Relaxed point defects in Ga2Se5 (C2/m)

Each is one defect in a periodic cell, named by the atoms that it adds and removes. Nearby atoms may have rearranged, and its site needn't be the most stable one. Unless it was free, the lattice is the bulk crystal's, which may come from another functional.

One interstitial C atom (CGa16Se40, charge -1, atomic moments summing to 0.6 μB), loosely relaxed in r2SCAN+rVV10:
57
Lattice="5.3023 -7.5619 -7.4072 -5.3023 -7.5619 7.4072 -12.459 0 0.0406" pbc="T T T"
Se -2.685 -7.534 -6.529
Se -5.298 -9.446 -4.531
Ga -1.573 -7.487 -4.533
Se 0.954 -7.498 -4.527
Se -5.298 -5.616 -4.431
Ga -7.764 -9.4 -4.346
Ga -7.771 -5.663 -4.343
Se -1.884 -9.4 -2.99
Ga 0.581 -9.396 -3.022
Ga -5.52 -7.567 -2.964
Ga 0.568 -5.584 -3.041
Se -8.116 -11.323 -2.857
Ga -5.61 -11.269 -2.92
Se -1.892 -5.598 -2.947
Se -8.003 -7.525 -2.768
Se -8.19 -3.791 -2.81
Ga -5.658 -3.761 -2.834
Se -4.047 -7.734 -1.136
Se -4.542 -11.273 -0.856
Se -10.804 -9.377 -0.907
Se -10.796 -5.629 -0.923
Se -4.443 -3.508 -0.911
Se -10.724 -1.825 -0.898
Se -10.71 -13.197 -0.813
Se -5.851 -13.224 -0.204
Se -12.16 -7.492 -0.211
Se -6.38 -2.037 0.088
Se -0.41 -3.701 0.229
Se -0.419 -11.307 0.259
Se -7.12 -9.289 0.259
Se -5.348 -6.326 0.345
Se -7.822 -3.847 0.836
Se -8.097 -11.338 0.928
Se -1.752 -5.581 0.948
Se -1.763 -13.181 0.972
Se -1.767 -9.45 0.985
Se -8.642 -7.624 1.023
Se -1.759 -1.843 0.97
C -5.413 -7.268 1.93
Se -4.404 -11.259 2.827
Ga -7.153 -7.411 2.829
Ga -6.886 -11.271 2.947
Se -10.683 -9.502 2.947
Ga -6.821 -3.764 2.931
Se -4.325 -3.731 2.897
Se -3.869 -7.466 3.037
Ga -13.063 -5.668 3.04
Se -10.588 -5.636 2.971
Ga -13.122 -9.436 3.104
Ga -4.683 -9.397 4.394
Se -7.127 -9.302 4.413
Ga -10.877 -7.599 4.462
Se -7.116 -5.624 4.527
Ga -4.659 -5.552 4.485
Se -13.354 -7.52 4.619
Se -9.758 -7.511 6.525
Se -17.371 -7.515 7.248

One interstitial C atom (CGa16Se40, charge +1, atomic moments summing to 0.6 μB), loosely relaxed in r2SCAN+rVV10:
57
Lattice="5.3023 -7.5619 -7.4072 -5.3023 -7.5619 7.4072 -12.459 0 0.0406" pbc="T T T"
Se -7.122 -7.552 -7.336
Se -2.681 -7.009 -6.456
Se -5.201 -9.459 -4.491
Ga -1.497 -7.478 -4.459
Se 0.982 -7.541 -4.487
Ga -7.691 -9.458 -4.439
Ga -7.74 -5.67 -4.405
Se -5.246 -5.628 -4.417
Se -1.895 -9.445 -3.041
Ga 0.599 -9.447 -2.978
Ga -5.547 -7.573 -2.959
Se -8.031 -11.325 -2.886
Ga -5.542 -11.339 -2.941
Se -8.033 -7.584 -2.892
Ga 0.659 -5.658 -2.927
Se -1.829 -5.612 -2.896
Se -8.126 -3.765 -2.895
Ga -5.655 -3.765 -2.916
Se -4.337 -11.322 -0.926
Se -4.338 -7.555 -0.939
Se -10.753 -13.186 -0.796
Se -10.8 -9.452 -0.84
Se -10.75 -5.711 -0.799
Se -4.576 -3.559 -0.796
Se -10.738 -1.887 -0.765
C -5.461 -1.936 -0.289
Se -5.806 -9.465 -0.093
Se -0.006 -11.334 -0.013
Se -0.008 -7.571 -0.008
Se -6.281 -13.023 0.112
Se -6.217 -5.903 0.064
Se -12.412 -3.794 0.065
Se -7.299 -1.939 0.231
Se -7.727 -11.181 0.846
Se -1.69 -9.446 0.839
Se -7.733 -7.68 0.848
Se -1.659 -13.255 0.876
Se -1.648 -5.648 0.881
Se -7.954 -4.31 0.945
Se -1.633 -1.889 0.861
Se -4.319 -3.794 2.923
Ga -6.726 -11.292 2.998
Se -4.253 -11.326 2.967
Ga -13.065 -9.452 2.954
Se -10.565 -9.453 2.96
Ga -6.73 -7.6 2.994
Se -4.255 -7.566 2.968
Ga -13.034 -5.677 3.01
Se -10.539 -5.733 3.022
Ga -6.793 -3.857 2.965
Se -7.12 -9.445 4.526
Ga -4.62 -9.446 4.505
Se -13.434 -7.582 4.517
Ga -10.963 -7.603 4.522
Se -7.135 -5.722 4.517
Ga -4.646 -5.677 4.486
Se -9.918 -7.841 6.655

One interstitial C atom (CGa16Se40, charge +3, atomic moments summing to 0.6 μB), relaxed in r2SCAN+rVV10:
57
Lattice="5.3023 -7.5619 -7.4072 -5.3023 -7.5619 7.4072 -12.459 0 0.0406" pbc="T T T"
Se -2.732 -7.568 -6.437
Se -5.59 -9.454 -4.558
Se 0.916 -7.598 -4.463
Ga -8.13 -9.452 -4.391
Ga -1.555 -7.549 -4.365
Ga -7.738 -5.592 -4.387
Se -5.239 -5.647 -4.294
Ga -5.797 -11.295 -2.962
Ga -5.798 -7.612 -2.962
Ga 0.64 -5.685 -2.971
Se -8.276 -11.405 -2.897
Se -1.955 -9.453 -2.882
Ga 0.556 -9.454 -2.896
Se -8.276 -7.5 -2.895
Se -1.849 -5.633 -2.896
Se -8.042 -3.744 -2.807
Ga -5.551 -3.691 -2.815
Se -4.637 -11.288 -0.866
Se -4.638 -7.619 -0.866
Se -10.777 -1.892 -0.886
Se -10.751 -13.28 -0.805
Se -10.729 -9.453 -0.827
Se -10.752 -5.627 -0.806
Se -4.226 -3.62 -0.758
C -3.522 -1.892 -0.385
Se -12.364 -14.955 -0.079
Se -12.363 -3.951 -0.078
Se -6.192 -9.454 -0.035
Se -6.296 -13.07 0.056
Se -12.443 -11.273 0.087
Se -12.443 -7.633 0.089
Se -6.298 -5.838 0.057
Se -6.688 -1.89 0.294
Se -1.859 -1.892 0.569
Se -7.9 -11.458 0.832
Se -7.901 -7.452 0.831
Se -1.625 -13.152 0.877
Se -1.613 -9.454 0.892
Se -1.626 -5.754 0.877
Se -8.032 -3.774 0.97
Ga -6.745 -11.371 2.928
Se -4.271 -11.374 2.892
Ga -6.744 -7.535 2.926
Se -4.271 -7.531 2.889
Se -4.387 -3.75 2.945
Ga -12.999 -9.453 3.047
Se -10.498 -9.454 2.979
Ga -13.041 -5.752 3.02
Ga -6.858 -3.796 3.044
Se -10.542 -5.699 3.113
Se -7.131 -9.451 4.345
Ga -4.64 -9.451 4.382
Ga -4.662 -5.662 4.437
Se -7.151 -5.714 4.511
Ga -10.853 -7.655 4.592
Se -13.344 -7.601 4.601
Se -9.526 -7.726 6.647
